Relaxed structures: K2CuCoH6

The outermost plane of H on both faces of a (11-20) film of K2CuCoH6 was replaced by F, Cl or Br. The film has 40 atoms in its cell. They relaxed, at the in-plane lattice that an earlier step gave it.

A (11-20) film of K2CuCoH6, about 11 Å thick (on the ordered crystal's own axes), relaxed in PBEsol:
40
Lattice="4.6449 0 0 -0.0001 9.6143 0 0 0 23.4805" pbc="T T F"
H 3.74 4.268 6.685
H 0.905 5.346 6.685
Cu 2.322 4.807 7.598
K 3.465 1.878 7.659
H 0.951 3.56 7.745
H 3.694 6.055 7.745
K 1.179 7.736 7.659
Co 0 4.807 7.83
H 3.681 4.175 8.894
H 0.964 5.44 8.894
H 0.963 0.621 9.093
H 3.682 8.994 9.093
Co 0 0 10.175
Cu 2.322 0 10.196
H 3.706 1.249 10.227
H 0.939 8.366 10.227
K 1.151 3.248 10.431
K 3.493 6.366 10.431
H 0.945 0.611 11.256
H 3.699 9.004 11.256
H 3.699 4.196 12.225
H 0.945 5.418 12.225
K 3.493 1.559 13.049
K 1.151 8.055 13.049
H 0.939 3.559 13.254
Co 0 4.807 13.306
Cu 2.322 4.807 13.285
H 3.706 6.056 13.254
H 3.682 4.187 14.387
H 0.963 5.428 14.387
H 0.964 0.633 14.586
H 3.681 8.982 14.586
Co 0 0 15.651
H 3.694 1.247 15.735
H 0.951 8.367 15.735
K 1.179 2.929 15.822
K 3.465 6.685 15.822
Cu 2.322 0 15.882
H 0.905 0.539 16.796
H 3.74 9.075 16.796

A (11-20) film of K2CuCoH6, about 11 Å thick (on the ordered crystal's own axes), with F for the outermost H, relaxed in PBEsol:
40
Lattice="4.6449 0 0 -0.0001 9.6143 0 0 0 23.1119" pbc="T T F"
F 3.667 3.875 6.209
F 0.978 5.739 6.209
K 3.495 1.818 7.328
K 1.15 7.796 7.328
Co 0 4.807 7.586
H 1.101 3.643 7.695
H 3.544 5.971 7.695
Cu 2.322 4.807 7.815
H 3.787 4.12 8.666
H 0.858 5.494 8.666
H 0.957 0.626 8.919
H 3.688 8.988 8.919
Co 0 0 9.999
Cu 2.322 0 9.983
H 3.7 1.248 10.013
H 0.944 8.366 10.013
K 1.106 3.207 10.296
K 3.539 6.407 10.296
H 0.954 0.605 11.08
H 3.691 9.009 11.08
H 3.691 4.202 12.032
H 0.953 5.412 12.032
K 3.539 1.6 12.816
K 1.106 8.014 12.816
H 0.944 3.559 13.099
Co 0 4.807 13.113
Cu 2.322 4.807 13.129
H 3.7 6.056 13.099
H 3.688 4.181 14.193
H 0.957 5.433 14.193
H 0.858 0.687 14.446
H 3.787 8.927 14.446
Cu 2.322 0 15.297
H 3.544 1.164 15.417
H 1.101 8.45 15.417
Co 0 0 15.526
K 1.15 2.989 15.784
K 3.495 6.625 15.784
F 0.978 0.932 16.903
F 3.667 8.682 16.903

A (11-20) film of K2CuCoH6, about 11 Å thick (on the ordered crystal's own axes), with Cl for the outermost H, relaxed in PBEsol:
40
Lattice="4.6449 0 0 -0.0001 9.6143 0 0 0 23.1119" pbc="T T F"
Cl 3.619 3.644 5.644
Cl 1.026 5.971 5.644
Co 0 4.807 7.344
Cu 2.322 4.807 7.395
K 3.388 1.651 7.518
H 1.089 3.654 7.473
H 3.555 5.96 7.473
K 1.257 7.963 7.518
H 3.785 4.135 8.419
H 0.859 5.479 8.419
H 0.945 0.635 9.076
H 3.7 8.979 9.076
Co 0 0 10.149
K 1.099 3.243 10.137
K 3.545 6.371 10.137
Cu 2.322 0 10.224
H 3.688 1.239 10.181
H 0.957 8.375 10.181
H 0.943 0.633 11.231
H 3.702 8.981 11.231
H 3.702 4.174 11.881
H 0.943 5.44 11.881
H 0.957 3.568 12.931
Cu 2.322 4.807 12.888
H 3.688 6.046 12.931
K 3.545 1.564 12.975
Co 0 4.807 12.963
K 1.099 8.05 12.975
H 3.7 4.172 14.036
H 0.945 5.442 14.036
H 0.859 0.672 14.693
H 3.785 8.942 14.693
H 3.555 1.153 15.639
K 1.257 3.156 15.594
K 3.387 6.458 15.594
H 1.089 8.461 15.639
Cu 2.322 0 15.717
Co 0 0 15.768
Cl 1.026 1.164 17.468
Cl 3.619 8.451 17.468

A (11-20) film of K2CuCoH6, about 11 Å thick (on the ordered crystal's own axes), with Br for the outermost H, relaxed in PBEsol:
40
Lattice="4.6449 0 0 -0.0001 9.6143 0 0 0 23.1119" pbc="T T F"
Br 3.626 3.532 5.444
Br 1.019 6.082 5.444
Co 0 4.807 7.277
Cu 2.322 4.807 7.344
H 1.09 3.659 7.398
H 3.555 5.955 7.398
K 3.341 1.616 7.563
K 1.303 7.998 7.563
H 3.777 4.131 8.348
H 0.868 5.484 8.348
H 0.935 0.639 9.11
H 3.709 8.975 9.11
K 1.083 3.248 10.098
K 3.562 6.366 10.098
Co 0 0 10.184
H 3.683 1.235 10.22
H 0.962 8.38 10.22
Cu 2.322 0 10.288
H 0.94 0.641 11.267
H 3.705 8.973 11.267
H 3.705 4.166 11.845
H 0.94 5.448 11.845
Cu 2.322 4.807 12.824
H 0.962 3.572 12.892
Co 0 4.807 12.928
H 3.682 6.042 12.892
K 3.562 1.559 13.014
K 1.083 8.056 13.014
H 3.709 4.168 14.001
H 0.935 5.447 14.001
H 0.868 0.676 14.764
H 3.777 8.938 14.764
K 1.304 3.191 15.549
K 3.341 6.423 15.549
H 3.555 1.148 15.714
H 1.09 8.466 15.714
Co 0 0 15.835
Cu 2.322 0 15.768
Br 1.019 1.275 17.668
Br 3.626 8.339 17.668
